Relaxed point defects in Ca3Cu2Sn2P4 (P-3m1)

Each is one defect in a periodic cell, named by the atoms that it adds and removes. Nearby atoms may have rearranged, and its site needn't be the most stable one. Unless it was free, the lattice is the bulk crystal's, which may come from another functional.

One P vacancy (Ca21Cu14P27Sn14, charge +1), relaxed in r2SCAN+rVV10:
76
Lattice="-7.9632 6.8964 0 -9.954 -3.4482 0 -1.9908 3.4482 17.3037" pbc="T T T"
Ca -11.947 -0.005 0
Ca -7.966 -0.003 0.002
Ca -3.986 -0.002 -0.002
Ca -13.936 3.442 -0.001
Ca -9.958 3.444 -0.001
Ca -5.971 3.448 0.001
Cu -5.96 -1.152 2.001
P -13.938 1.146 1.99
P -9.954 1.139 2.02
P -5.971 1.148 2.003
P -1.985 1.149 2.004
Cu -15.912 2.307 2.004
Cu -11.934 2.301 2.003
Cu -7.955 2.31 2
Cu -3.972 2.292 2.008
P -15.933 4.602 2.03
P -11.947 4.595 1.978
P -7.965 4.595 1.985
Cu -9.954 5.749 1.99
Cu -9.943 -1.143 2.05
Ca -11.986 0.005 3.933
Ca -7.911 0.032 3.936
Ca -7.983 6.85 3.921
Ca -3.974 -0.008 3.984
Ca -9.963 3.443 3.955
Ca -13.921 3.46 3.973
Ca -5.969 3.473 3.969
P -11.924 2.257 5.79
P -7.981 2.323 5.775
P -3.983 2.294 5.774
P -15.936 2.408 5.783
P -9.949 5.748 5.794
P -13.953 5.735 5.863
Sn -1.839 1.256 6.939
Sn -9.896 1.091 7.11
Sn -7.967 4.646 7.148
Sn -16.072 4.776 7.097
Sn -13.97 1.172 7.162
Sn -5.982 1.196 7.169
Sn -11.889 4.547 7.201
Sn -3.933 2.243 10.107
Sn -11.923 2.269 10.145
Sn -7.986 2.256 10.102
Sn -13.945 5.702 10.145
Sn -9.957 5.762 10.092
Sn -5.932 5.769 10.122
Sn -17.9 5.728 10.186
P -7.967 4.591 11.444
P -5.978 1.132 11.484
P -11.948 4.592 11.502
P -3.982 4.564 11.496
P -9.951 8.023 11.548
P -9.961 1.154 11.554
P -15.921 4.586 11.572
Ca -5.984 3.441 13.34
Ca -11.957 6.889 13.349
Ca -11.956 -0.008 13.363
Ca -13.937 3.431 13.356
Ca -9.958 3.453 13.353
Ca -15.93 6.896 13.361
Ca -7.975 6.877 13.359
Cu -9.966 1.142 15.311
P -11.948 2.295 15.333
P -7.966 2.297 15.323
P -3.986 2.293 15.323
Cu -15.941 4.592 15.303
Cu -11.956 4.585 15.317
Cu -7.975 4.589 15.313
Cu -3.997 4.583 15.311
P -17.922 5.745 15.331
P -13.935 5.742 15.323
P -9.956 5.74 15.328
P -5.975 5.743 15.323
Cu -13.948 8.038 15.31
Cu -9.968 8.032 15.31
Ca -1.991 3.449 17.302

One P vacancy (Ca21Cu14P27Sn14, charge -1), relaxed in r2SCAN+rVV10:
76
Lattice="-7.9632 6.8964 0 -9.954 -3.4482 0 -1.9908 3.4482 17.3037" pbc="T T T"
Ca -11.95 -0.014 0.01
Ca -7.965 -0.012 0.013
Ca -3.989 -0.008 0.007
Ca -13.935 3.437 0.006
Ca -9.959 3.442 0.008
Ca -5.966 3.441 0.011
Ca -7.963 6.894 0.006
Cu -5.97 -1.152 2.014
P -13.934 1.142 1.974
P -9.958 1.135 2.017
P -5.977 1.142 1.98
P -1.988 1.14 1.988
Cu -15.91 2.3 2.01
Cu -11.938 2.303 2.015
Cu -7.958 2.307 2.006
Cu -3.97 2.288 2.023
P -15.932 4.595 2.004
P -11.952 4.591 1.974
P -7.964 4.589 1.976
Cu -9.955 5.744 1.996
Cu -9.946 -1.155 2.056
Ca -11.961 0.018 3.953
Ca -7.957 0.043 3.972
Ca -3.98 -0.027 3.991
Ca -9.953 3.448 3.985
Ca -13.943 3.471 4.014
Ca -5.947 3.467 3.997
Ca -7.963 6.831 3.952
P -3.915 2.254 5.702
P -15.902 2.333 5.776
P -11.937 2.295 5.764
P -7.945 2.335 5.757
P -9.968 5.728 5.786
P -14.052 5.753 5.788
Sn -1.592 1.346 6.802
Sn -16.284 4.774 6.885
Sn -13.941 1.131 7.109
Sn -5.953 1.156 7.112
Sn -8.019 4.574 7.143
Sn -11.927 4.542 7.158
Sn -9.946 1.453 7.353
Sn -11.908 2.274 10.097
Sn -7.972 2.251 10.106
Sn -17.89 5.713 10.15
Sn -13.959 5.726 10.143
Sn -5.926 5.74 10.135
Sn -9.952 5.765 10.073
Sn -3.949 2.263 10.161
P -11.943 4.585 11.488
P -7.981 4.584 11.463
P -5.954 1.12 11.572
P -9.966 1.158 11.555
P -15.914 4.575 11.596
P -4.001 4.566 11.566
P -9.949 8.034 11.578
Ca -13.926 3.428 13.347
Ca -5.996 3.437 13.345
Ca -9.96 3.454 13.34
Ca -11.958 -0.007 13.351
Ca -15.93 6.889 13.353
Ca -11.941 6.877 13.351
Ca -7.972 6.874 13.35
Cu -9.964 1.14 15.313
P -11.946 2.291 15.34
P -7.964 2.293 15.329
P -3.984 2.291 15.343
Cu -15.937 4.585 15.308
Cu -11.953 4.58 15.327
Cu -7.977 4.586 15.322
Cu -3.995 4.579 15.315
P -17.918 5.742 15.335
P -13.933 5.735 15.339
P -9.954 5.737 15.336
P -5.974 5.738 15.329
Cu -13.945 8.03 15.312
Cu -9.964 8.031 15.317

One Ca vacancy (Ca20Cu14P28Sn14, charge -2), relaxed in r2SCAN+rVV10:
76
Lattice="-7.9632 6.8964 0 -9.954 -3.4482 0 -1.9908 3.4482 17.3037" pbc="T T T"
Ca -11.939 -0.006 0.031
Ca -7.975 -0.01 0.023
Ca -3.969 -0.001 0.024
Ca -13.943 3.44 0.031
Ca -9.957 3.451 0.032
Ca -5.977 3.461 0.02
Ca -7.967 6.896 0.052
P -7.942 -2.285 1.869
P -2.015 1.163 1.888
P -7.965 4.572 1.879
Cu -9.948 -1.205 2.025
Cu -5.949 -1.149 1.975
P -9.96 1.13 1.988
P -5.974 1.148 1.97
P -13.951 1.162 1.986
Cu -15.97 2.332 2.02
Cu -11.937 2.302 2.027
Cu -7.96 2.294 1.977
Cu -3.984 2.316 1.979
P -11.929 4.6 1.993
Cu -9.9 5.78 2.022
Ca -11.917 -0.043 3.922
Ca -7.978 -0.036 3.912
Ca -3.931 0.012 3.918
Ca -13.986 3.458 3.922
Ca -9.918 3.497 3.922
Ca -5.995 3.496 3.911
P -9.951 -1.117 5.736
P -15.92 2.312 5.723
P -11.942 2.322 5.71
P -7.955 2.312 5.73
P -3.981 2.32 5.728
P -13.931 5.77 5.731
P -9.955 5.765 5.723
Sn -13.96 1.197 7.106
Sn -9.979 1.169 7.113
Sn -5.981 1.178 7.113
Sn -1.988 1.168 7.088
Sn -15.956 4.615 7.088
Sn -11.933 4.629 7.106
Sn -7.977 4.645 7.087
Sn -11.929 2.271 10.153
Sn -7.942 2.264 10.168
Sn -3.969 2.269 10.166
Sn -17.898 5.719 10.163
Sn -13.92 5.72 10.161
Sn -9.941 5.718 10.158
Sn -5.956 5.713 10.161
P -9.954 1.129 11.571
P -5.971 1.128 11.587
P -15.926 4.574 11.57
P -11.95 4.581 11.57
P -7.97 4.577 11.567
P -3.984 4.577 11.572
P -9.953 8.029 11.566
Ca -11.946 -0.006 13.387
Ca -13.937 3.438 13.384
Ca -9.957 3.438 13.381
Ca -5.976 3.445 13.383
Ca -15.929 6.892 13.384
Ca -11.942 6.891 13.385
Ca -7.969 6.889 13.381
Cu -9.96 1.144 15.337
P -11.943 2.297 15.319
P -7.957 2.301 15.325
P -3.981 2.295 15.322
Cu -15.934 4.594 15.331
Cu -11.953 4.586 15.334
Cu -7.973 4.594 15.334
Cu -3.987 4.587 15.336
P -17.914 5.746 15.317
P -13.932 5.746 15.342
P -9.955 5.743 15.321
P -5.971 5.749 15.328
Cu -13.943 8.04 15.33
Cu -9.962 8.038 15.338

One Sn vacancy (Ca21Cu14P28Sn13, charge -2), relaxed in r2SCAN+rVV10:
76
Lattice="-7.9632 6.8964 0 -9.954 -3.4482 0 -1.9908 3.4482 17.3037" pbc="T T T"
Cu -9.944 -1.141 1.976
Cu -5.962 -1.145 1.968
P -13.937 1.148 1.965
P -1.991 1.147 1.963
P -9.952 1.152 1.964
P -5.973 1.15 1.967
Cu -15.914 2.308 1.969
Cu -11.934 2.303 1.967
Cu -7.953 2.312 1.968
Cu -3.971 2.3 1.969
P -15.924 4.598 1.96
P -11.945 4.596 1.968
P -7.961 4.601 1.967
Cu -9.945 5.751 1.969
Ca -11.95 0.006 3.92
Ca -7.95 0.017 3.923
Ca -3.982 -0.002 3.929
Ca -13.923 3.454 3.929
Ca -9.952 3.457 3.931
Ca -5.963 3.454 3.931
Ca -7.953 6.896 3.922
P -9.948 -1.129 5.653
P -15.905 2.324 5.733
P -11.932 2.307 5.736
P -7.97 2.33 5.739
P -3.979 2.289 5.738
P -13.946 5.755 5.737
P -9.952 5.775 5.731
Sn -9.967 1.144 7.139
Sn -1.966 1.194 7.135
Sn -15.975 4.64 7.139
Sn -13.94 1.162 7.162
Sn -5.996 1.171 7.162
Sn -11.962 4.623 7.163
Sn -7.972 4.641 7.155
Sn -11.875 2.234 10.245
Sn -3.92 2.22 10.233
Sn -8.031 2.258 10.223
Sn -9.943 5.809 10.238
Sn -5.914 5.813 10.236
Sn -13.989 5.689 10.253
P -7.936 4.626 11.545
P -9.957 1.212 11.617
P -6.026 1.153 11.567
P -15.845 4.536 11.641
P -3.966 4.538 11.572
P -11.938 4.583 11.574
P -10.026 7.995 11.629
Ca -11.908 -0.036 13.289
Ca -5.982 3.447 13.349
Ca -9.946 3.476 13.336
Ca -15.978 6.867 13.28
Ca -11.986 6.877 13.337
Ca -7.965 6.934 13.278
Ca -13.905 3.409 13.351
Cu -9.957 1.141 15.286
P -7.959 2.301 15.341
P -3.983 2.293 15.349
Cu -15.933 4.591 15.279
Cu -11.949 4.586 15.326
Cu -7.966 4.601 15.303
Cu -3.982 4.579 15.307
P -17.916 5.744 15.341
Cu -13.952 8.037 15.3
Cu -9.964 8.033 15.283
P -11.937 2.291 15.363
P -13.935 5.746 15.365
P -9.948 5.746 15.362
P -5.966 5.743 15.354
Ca -11.939 -0.003 17.274
Ca -13.936 3.446 17.28
Ca -9.948 3.444 17.281
Ca -5.969 3.446 17.28
Ca -15.926 6.894 17.27
Ca -11.94 6.899 17.277
Ca -7.959 6.902 17.27

One interstitial P atom (Ca21Cu14P29Sn14, charge +1), loosely relaxed in r2SCAN+rVV10:
78
Lattice="-7.9632 6.8964 0 -9.954 -3.4482 0 -1.9908 3.4482 17.3037" pbc="T T T"
P -11.955 4.587 1.945
P -7.978 4.592 1.949
Cu -5.98 -1.156 1.975
Cu -9.953 -1.145 2.016
P -13.951 1.141 1.952
P -9.971 1.13 2.009
P -5.996 1.132 1.95
P -1.992 1.148 1.99
Cu -15.929 2.308 1.978
Cu -11.948 2.291 1.983
Cu -7.977 2.294 1.971
Cu -3.987 2.29 1.987
P -15.944 4.599 1.993
Cu -9.95 5.752 1.981
Ca -11.993 -0.023 3.941
Ca -3.987 -0.044 3.896
Ca -13.924 3.445 3.925
Ca -9.96 3.431 3.92
Ca -6.025 3.438 3.886
Ca -7.969 -0.012 3.99
Ca -7.923 6.898 3.964
P -4.123 2.236 5.617
P -15.804 2.228 5.736
P -9.913 5.742 5.683
P -11.917 2.263 5.757
P -8.032 2.318 5.781
P -13.927 5.749 5.772
P -10.072 -1.184 6.07
Sn -13.886 1.003 7.09
Sn -2.303 1.086 7.106
Sn -6.069 1.183 7.112
Sn -11.867 4.611 7.097
Sn -9.992 1.231 7.198
Sn -7.924 4.77 7.157
Sn -14.936 4.047 7.529
P -17.398 4.522 7.758
Sn -11.941 2.338 10.102
Sn -4.024 2.318 10.1
Sn -9.933 5.73 10.109
Sn -17.92 5.796 10.128
Sn -13.949 5.827 10.121
Sn -7.97 2.319 10.161
Sn -5.991 5.719 10.163
P -15.983 4.647 11.449
P -9.943 8.085 11.427
P -13.935 1.187 11.496
P -9.975 1.17 11.527
P -11.994 4.646 11.472
P -6 1.2 11.563
P -8.003 4.596 11.567
Ca -13.981 3.48 13.328
Ca -11.973 6.926 13.347
Ca -7.997 6.926 13.348
Ca -11.98 0.021 13.354
Ca -10.011 3.481 13.363
Ca -6 3.478 13.365
Ca -15.957 6.922 13.364
Cu -9.997 1.157 15.297
P -11.974 2.322 15.299
P -7.996 2.314 15.316
P -4.004 2.318 15.307
Cu -15.961 4.606 15.301
Cu -11.99 4.613 15.293
Cu -8.002 4.608 15.296
Cu -4.015 4.614 15.296
P -17.942 5.759 15.309
P -13.965 5.765 15.298
P -9.983 5.766 15.299
P -5.997 5.764 15.301
Cu -13.974 8.061 15.297
Cu -9.99 8.055 15.3
Ca -13.957 3.452 17.298
Ca -9.977 3.454 17.294
Ca -5.993 3.456 17.293
Ca -2.011 3.457 17.298
Ca -15.948 6.9 17.293
Ca -11.97 6.904 17.293
Ca -7.98 6.897 17.293

One interstitial P atom (Ca21Cu14P29Sn14, charge -1), loosely relaxed in r2SCAN+rVV10:
78
Lattice="-7.9632 6.8964 0 -9.954 -3.4482 0 -1.9908 3.4482 17.3037" pbc="T T T"
Ca -11.977 -0.013 0.005
Ca -7.991 -0.003 0.005
Ca -4.005 0.008 0.006
Ca -0.027 0.006 0
Ca -5.99 3.444 0.002
P -7.966 4.6 1.908
Cu -9.945 -1.143 2.005
Cu -5.963 -1.138 1.998
P -13.932 1.147 1.954
P -9.962 1.143 1.955
P -5.973 1.139 1.979
P -1.994 1.14 1.988
Cu -15.909 2.313 1.972
Cu -11.942 2.297 1.977
Cu -7.961 2.301 1.981
Cu -3.969 2.292 2.012
P -15.914 4.609 1.979
P -11.956 4.604 1.974
Cu -9.952 5.755 1.98
Ca -9.973 3.467 3.882
Ca -5.968 3.463 3.879
Ca -7.9 6.883 3.912
Ca -11.917 -0.008 3.965
Ca -7.937 0.008 3.982
Ca -3.977 -0.04 4.034
Ca -13.872 3.482 3.958
P -15.785 2.305 5.637
P -8.016 2.376 5.588
P -9.934 -1.223 5.702
P -4.032 2.329 5.668
P -9.767 5.694 5.698
P -11.883 2.3 5.77
P -13.978 5.829 6.016
Sn -7.782 4.639 7.045
Sn -9.873 1.03 7.068
Sn -13.892 1.18 7.09
Sn -6.109 1.422 7.106
Sn -2.282 0.98 7.154
Sn -16.06 4.533 7.162
Sn -10.943 4.067 7.526
P -12.517 6.036 7.637
Sn -14.096 5.763 10.035
Sn -8.034 2.291 10.126
Sn -12.032 2.264 10.171
Sn -4.03 2.304 10.178
Sn -17.944 5.687 10.211
Sn -10.002 5.779 10.202
Sn -6.012 5.768 10.225
P -6.04 1.145 11.524
P -10.033 1.158 11.543
P -12.082 4.625 11.457
P -8.049 4.581 11.551
P -4.052 4.583 11.62
P -10.036 8.054 11.606
P -16.065 4.554 11.71
Ca -10.045 3.461 13.335
Ca -12.031 6.893 13.349
Ca -12 -0.002 13.377
Ca -6.05 3.438 13.359
Ca -14.005 3.452 13.37
Ca -15.994 6.9 13.36
Ca -8.064 6.866 13.393
Cu -10.009 1.143 15.317
P -11.989 2.303 15.327
P -8.016 2.299 15.33
P -4.032 2.297 15.341
Cu -15.983 4.59 15.31
Cu -12.006 4.59 15.326
Cu -8.026 4.586 15.324
Cu -4.037 4.589 15.31
P -10.01 5.737 15.335
P -6.02 5.739 15.35
P -13.981 5.752 15.341
Cu -13.996 8.047 15.318
Cu -10.015 8.033 15.328
P -17.966 5.745 15.352
Ca -15.953 6.893 17.299
Ca -11.971 6.896 17.3

One interstitial P atom (Ca21Cu14P29Sn14, charge -3), loosely relaxed in r2SCAN+rVV10:
78
Lattice="-7.9632 6.8964 0 -9.954 -3.4482 0 -1.9908 3.4482 17.3037" pbc="T T T"
Ca -3.978 0.009 -0.001
Ca -5.974 3.436 0.007
Cu -9.941 -1.149 1.95
P -9.959 1.14 1.93
P -5.971 1.146 1.897
P -1.978 1.15 1.938
P -13.939 1.159 1.92
P -15.925 4.591 1.939
P -11.928 4.595 1.924
P -7.965 4.605 1.934
Cu -9.932 5.756 1.948
Cu -5.949 -1.15 1.978
Cu -15.922 2.313 1.952
Cu -11.933 2.3 1.96
Cu -7.962 2.301 1.992
Cu -3.968 2.308 1.994
Ca -7.947 -0.051 3.886
Ca -11.929 0.009 3.913
Ca -3.911 0.023 3.894
Ca -13.924 3.44 3.915
Ca -9.954 3.465 3.915
Ca -6.005 3.497 3.889
Ca -7.946 6.893 3.971
P -7.966 2.235 5.504
P -4.045 2.356 5.51
P -13.837 5.775 5.514
P -9.954 -1.135 5.723
P -11.936 2.311 5.657
P -15.888 2.331 5.759
P -9.927 5.749 5.761
Sn -5.985 1.164 6.906
Sn -9.908 1.221 7.034
Sn -12.01 4.636 7.045
Sn -13.903 1.085 7.056
Sn -1.936 1.162 7.194
Sn -15.983 4.627 7.2
Sn -7.939 4.654 7.196
P -7.964 6.893 8.648
Sn -17.937 5.689 10.095
Sn -9.894 5.712 10.098
Sn -6.021 5.733 10.099
Sn -4.013 2.359 10.235
Sn -13.869 5.71 10.245
Sn -8.002 2.227 10.259
Sn -11.925 2.283 10.392
P -15.949 4.593 11.536
P -9.989 8.013 11.534
P -5.977 1.137 11.636
P -7.957 4.583 11.569
P -9.943 1.214 11.789
P -3.916 4.537 11.779
P -12.043 4.57 11.777
Ca -7.979 6.898 13.322
Ca -11.908 -0.045 13.401
Ca -13.999 3.423 13.401
Ca -5.985 3.44 13.38
Ca -9.967 3.501 13.405
Ca -15.921 6.883 13.379
Ca -11.954 6.903 13.378
Cu -9.951 1.15 15.302
Cu -15.946 4.591 15.344
Cu -11.964 4.59 15.321
Cu -7.975 4.603 15.339
Cu -3.99 4.584 15.307
Cu -13.944 8.043 15.336
Cu -9.957 8.036 15.343
P -11.941 2.298 15.399
P -7.954 2.309 15.363
P -17.912 5.74 15.358
P -13.947 5.749 15.371
P -5.981 5.747 15.354
P -9.954 5.757 15.354
P -11.941 9.185 15.375
Ca -11.939 0.012 17.288
Ca -13.939 3.44 17.297
Ca -9.95 3.449 17.299
Ca -15.925 6.91 17.298
Ca -11.943 6.882 17.301

One interstitial P atom (Ca21Cu14P29Sn14, charge -2, atomic moments summing to 0.5 μB), relaxed in r2SCAN+rVV10:
78
Lattice="-7.9632 6.8964 0 -9.954 -3.4482 0 -1.9908 3.4482 17.3037" pbc="T T T"
Ca -5.979 3.44 0.003
P -9.954 1.14 1.936
P -5.961 1.146 1.915
P -1.975 1.148 1.948
P -13.933 1.152 1.944
P -15.92 4.589 1.943
P -11.925 4.592 1.931
P -7.958 4.599 1.946
Cu -5.944 -1.151 1.977
Cu -9.937 -1.149 1.957
Cu -15.914 2.306 1.964
Cu -11.93 2.299 1.963
Cu -7.952 2.298 1.997
Cu -3.962 2.304 1.977
Cu -9.928 5.753 1.956
Ca -7.935 -0.053 3.885
Ca -11.927 0.01 3.92
Ca -3.914 0.02 3.901
Ca -13.915 3.445 3.921
Ca -9.953 3.447 3.913
Ca -5.972 3.469 3.909
Ca -7.942 6.887 3.955
P -7.961 2.225 5.516
P -13.832 5.778 5.551
P -9.949 -1.134 5.721
P -15.898 2.326 5.747
P -11.945 2.303 5.695
P -3.999 2.336 5.654
P -9.917 5.725 5.75
Sn -6.017 1.148 6.95
Sn -13.933 1.145 7.097
Sn -1.922 1.127 7.115
Sn -9.904 1.222 7.056
Sn -12 4.63 7.064
Sn -15.97 4.634 7.177
Sn -7.935 4.626 7.198
P -7.963 6.894 8.648
Sn -17.944 5.715 10.098
Sn -9.907 5.707 10.119
Sn -8.006 2.227 10.235
Sn -3.981 2.305 10.194
Sn -13.88 5.715 10.229
Sn -6.034 5.771 10.177
Sn -11.9 2.299 10.34
P -15.96 4.619 11.545
P -9.983 8.017 11.546
P -5.968 1.147 11.596
P -7.961 4.582 11.571
P -3.96 4.558 11.64
P -12.046 4.568 11.74
P -9.952 1.226 11.777
Ca -7.981 6.906 13.337
Ca -11.94 -0.022 13.384
Ca -13.998 3.428 13.393
Ca -5.985 3.438 13.374
Ca -9.979 3.502 13.407
Ca -15.922 6.899 13.38
Ca -11.963 6.899 13.374
Cu -9.962 1.15 15.297
Cu -15.95 4.596 15.336
Cu -11.969 4.591 15.321
Cu -7.977 4.602 15.332
Cu -3.996 4.586 15.322
P -17.92 5.744 15.347
P -5.983 5.749 15.345
Cu -13.946 8.046 15.334
Cu -9.964 8.038 15.331
P -11.952 2.299 15.38
P -7.96 2.309 15.357
P -3.982 2.295 15.353
P -13.949 5.752 15.364
P -9.958 5.756 15.35
Ca -11.934 0.007 17.292
Ca -13.935 3.447 17.297
Ca -9.95 3.449 17.299
Ca -5.972 3.45 17.301
Ca -15.928 6.908 17.298
Ca -11.94 6.884 17.301

One interstitial Ca atom (Ca22Cu14P28Sn14, charge +2), loosely relaxed in r2SCAN+rVV10:
78
Lattice="-7.9632 6.8964 0 -9.954 -3.4482 0 -1.9908 3.4482 17.3037" pbc="T T T"
Cu -9.941 -1.147 1.929
Cu -5.953 -1.149 1.941
P -9.955 1.147 1.941
P -5.972 1.149 1.931
P -13.937 1.154 1.938
P -1.983 1.155 1.939
Cu -15.917 2.312 1.926
Cu -11.932 2.303 1.94
Cu -7.963 2.305 1.94
Cu -3.97 2.309 1.947
P -15.922 4.593 1.937
P -11.938 4.597 1.943
P -7.968 4.603 1.939
Cu -9.938 5.756 1.93
Ca -7.96 -0.043 3.82
Ca -3.927 0.014 3.826
Ca -6.005 3.486 3.814
Ca -11.919 0.027 3.863
Ca -13.92 3.428 3.865
Ca -9.973 3.466 3.868
Ca -7.957 6.903 3.885
P -7.977 2.18 5.616
P -4.079 2.396 5.608
P -13.809 5.797 5.628
P -11.942 2.322 5.724
P -9.958 -1.15 5.759
P -15.936 2.342 5.761
P -9.902 5.772 5.796
Sn -2.28 1.362 6.984
Sn -7.95 4.277 6.989
Sn -15.668 4.79 6.993
Sn -10.012 1.142 7.122
Sn -13.954 1.227 7.121
Sn -5.974 1.169 7.081
Sn -11.908 4.609 7.135
Ca -7.973 6.892 8.195
Sn -11.94 2.278 10.097
Sn -7.934 2.266 10.147
Sn -3.98 2.258 10.14
Sn -13.933 5.736 10.146
Sn -9.989 5.698 10.315
Sn -5.932 5.709 10.304
Sn -17.911 5.774 10.312
P -9.974 1.148 11.523
P -5.977 1.133 11.536
P -11.957 4.568 11.527
P -3.982 4.587 11.512
P -7.975 4.546 11.582
P -15.907 4.603 11.6
P -9.983 8.047 11.595
Ca -11.961 0.005 13.394
Ca -13.934 3.44 13.399
Ca -9.966 3.435 13.398
Ca -5.973 3.432 13.383
Ca -15.928 6.911 13.387
Ca -11.969 6.888 13.386
Ca -7.971 6.887 13.391
Cu -9.965 1.143 15.318
P -11.948 2.296 15.316
P -7.965 2.296 15.319
P -3.985 2.298 15.321
Cu -15.941 4.599 15.297
Cu -11.956 4.586 15.319
Cu -7.971 4.592 15.301
Cu -3.996 4.589 15.316
P -17.923 5.748 15.311
P -13.936 5.747 15.322
P -9.957 5.742 15.31
P -5.971 5.749 15.31
Cu -13.946 8.042 15.314
Cu -9.969 8.034 15.299
Ca -1.991 3.444 17.272
Ca -13.944 3.452 17.277
Ca -9.946 3.452 17.276
Ca -5.978 3.453 17.276
Ca -15.922 6.894 17.274
Ca -11.944 6.893 17.274
Ca -7.964 6.893 17.267

One interstitial Ca atom (Ca22Cu14P28Sn14, charge +1, atomic moments summing to 0.4 μB), loosely relaxed in r2SCAN+rVV10:
78
Lattice="-7.9632 6.8964 0 -9.954 -3.4482 0 -1.9908 3.4482 17.3037" pbc="T T T"
Cu -9.942 -1.147 1.934
P -9.955 1.144 1.942
P -5.972 1.147 1.934
P -13.937 1.153 1.946
P -1.983 1.156 1.938
Cu -15.919 2.31 1.939
P -15.923 4.591 1.934
P -11.938 4.596 1.946
P -7.969 4.602 1.938
Cu -9.938 5.757 1.938
Cu -5.953 -1.15 1.954
Cu -11.932 2.301 1.956
Cu -7.962 2.303 1.954
Cu -3.97 2.311 1.961
Ca -7.967 -0.058 3.849
Ca -3.913 0.027 3.849
Ca -6.016 3.485 3.842
Ca -11.906 0.022 3.909
Ca -13.925 3.427 3.892
Ca -9.973 3.472 3.89
Ca -7.959 6.913 3.913
P -8.005 2.156 5.613
P -4.084 2.431 5.614
P -13.782 5.816 5.613
P -11.938 2.334 5.725
P -9.962 -1.195 5.819
P -15.954 2.342 5.77
P -9.887 5.772 5.804
Sn -7.949 4.261 6.967
Sn -15.584 4.808 7.005
Sn -10.03 1.127 7.104
Sn -5.957 1.201 7.063
Sn -13.955 1.3 7.13
Sn -2.376 1.374 7.05
Sn -11.914 4.661 7.129
Ca -7.978 6.921 8.091
Sn -3.984 2.248 10.127
Sn -11.946 2.261 10.079
Sn -7.931 2.252 10.148
Sn -13.919 5.723 10.128
Sn -17.908 5.746 10.305
Sn -9.967 5.701 10.278
Sn -5.944 5.712 10.275
P -9.972 1.132 11.524
P -5.973 1.13 11.538
P -11.945 4.569 11.505
P -3.989 4.592 11.508
P -7.973 4.543 11.589
P -15.902 4.597 11.596
P -9.99 8.043 11.588
Ca -11.965 0.002 13.377
Ca -13.929 3.441 13.379
Ca -9.969 3.428 13.378
Ca -5.97 3.43 13.368
Ca -15.926 6.904 13.37
Ca -11.968 6.882 13.37
Ca -7.971 6.884 13.372
Cu -9.966 1.141 15.312
P -11.948 2.294 15.315
P -7.965 2.294 15.319
P -3.985 2.295 15.32
Cu -15.941 4.596 15.293
Cu -11.955 4.584 15.316
Cu -7.97 4.589 15.295
Cu -3.996 4.587 15.311
P -17.923 5.745 15.309
P -13.935 5.744 15.32
P -9.956 5.74 15.307
P -5.971 5.747 15.309
Cu -13.945 8.038 15.309
Cu -9.968 8.031 15.294
Ca -1.991 3.441 17.275
Ca -13.946 3.452 17.282
Ca -9.944 3.451 17.28
Ca -5.979 3.452 17.281
Ca -15.922 6.892 17.28
Ca -11.944 6.891 17.28
Ca -7.965 6.891 17.274

One interstitial Sn atom (Ca21Cu14P28Sn15, charge +2), loosely relaxed in r2SCAN+rVV10:
78
Lattice="-7.9632 6.8964 0 -9.954 -3.4482 0 -1.9908 3.4482 17.3037" pbc="T T T"
Ca -7.958 6.89 0.006
Cu -5.96 -1.147 1.941
P -13.935 1.149 1.935
P -9.955 1.149 1.937
P -5.973 1.151 1.934
P -1.993 1.15 1.947
Cu -11.934 2.299 1.932
Cu -7.959 2.305 1.942
Cu -3.971 2.304 1.936
P -11.945 4.592 1.941
Cu -9.945 -1.141 1.963
Cu -15.915 2.307 1.965
P -15.922 4.598 1.956
P -7.965 4.595 1.954
Cu -9.948 5.746 1.961
Ca -7.934 0.007 3.845
Ca -3.991 0.009 3.838
Ca -5.97 3.437 3.836
Ca -7.968 6.899 3.844
Ca -11.964 0.03 3.857
Ca -13.891 3.447 3.869
Ca -9.973 3.413 3.87
P -9.963 -1.088 5.614
P -15.893 2.285 5.608
P -10.005 5.728 5.63
P -7.958 2.276 5.719
P -4.024 2.306 5.722
P -13.895 5.769 5.747
P -11.95 2.282 5.777
Sn -2.023 1.173 6.913
Sn -15.928 4.619 6.87
Sn -7.972 4.588 6.89
Sn -9.98 1.138 7.145
Sn -13.982 1.178 7.133
Sn -5.993 1.167 7.158
Sn -11.939 4.599 7.151
Sn -7.956 6.899 8.647
Sn -11.923 2.283 10.134
Sn -7.933 2.306 10.145
Sn -13.939 5.746 10.142
Sn -3.928 2.268 10.154
Sn -9.946 5.728 10.409
Sn -5.934 5.727 10.384
Sn -17.903 5.758 10.406
P -5.96 1.167 11.519
P -11.979 4.577 11.55
P -13.887 1.138 11.572
P -9.956 1.174 11.574
P -7.949 4.537 11.679
P -15.873 4.619 11.668
P -9.985 8.058 11.684
Ca -5.948 3.415 13.439
Ca -15.905 6.929 13.425
Ca -11.988 6.896 13.425
Ca -11.943 0.008 13.46
Ca -13.924 3.437 13.459
Ca -9.978 3.441 13.45
Ca -7.956 6.898 13.451
Cu -9.956 1.148 15.347
Cu -15.933 4.602 15.335
Cu -7.97 4.593 15.329
P -9.955 5.748 15.337
P -5.966 5.747 15.347
P -17.913 5.752 15.341
Cu -9.964 8.038 15.331
P -11.942 2.295 15.359
P -7.957 2.299 15.356
P -3.981 2.295 15.361
Cu -11.952 4.59 15.351
Cu -3.989 4.585 15.357
P -13.931 5.748 15.355
Cu -13.942 8.038 15.367
Ca -13.934 3.446 17.299
Ca -9.951 3.449 17.298
Ca -5.971 3.449 17.298
Ca -15.932 6.892 17.3
Ca -11.937 6.898 17.299
Ca -7.965 6.904 17.289
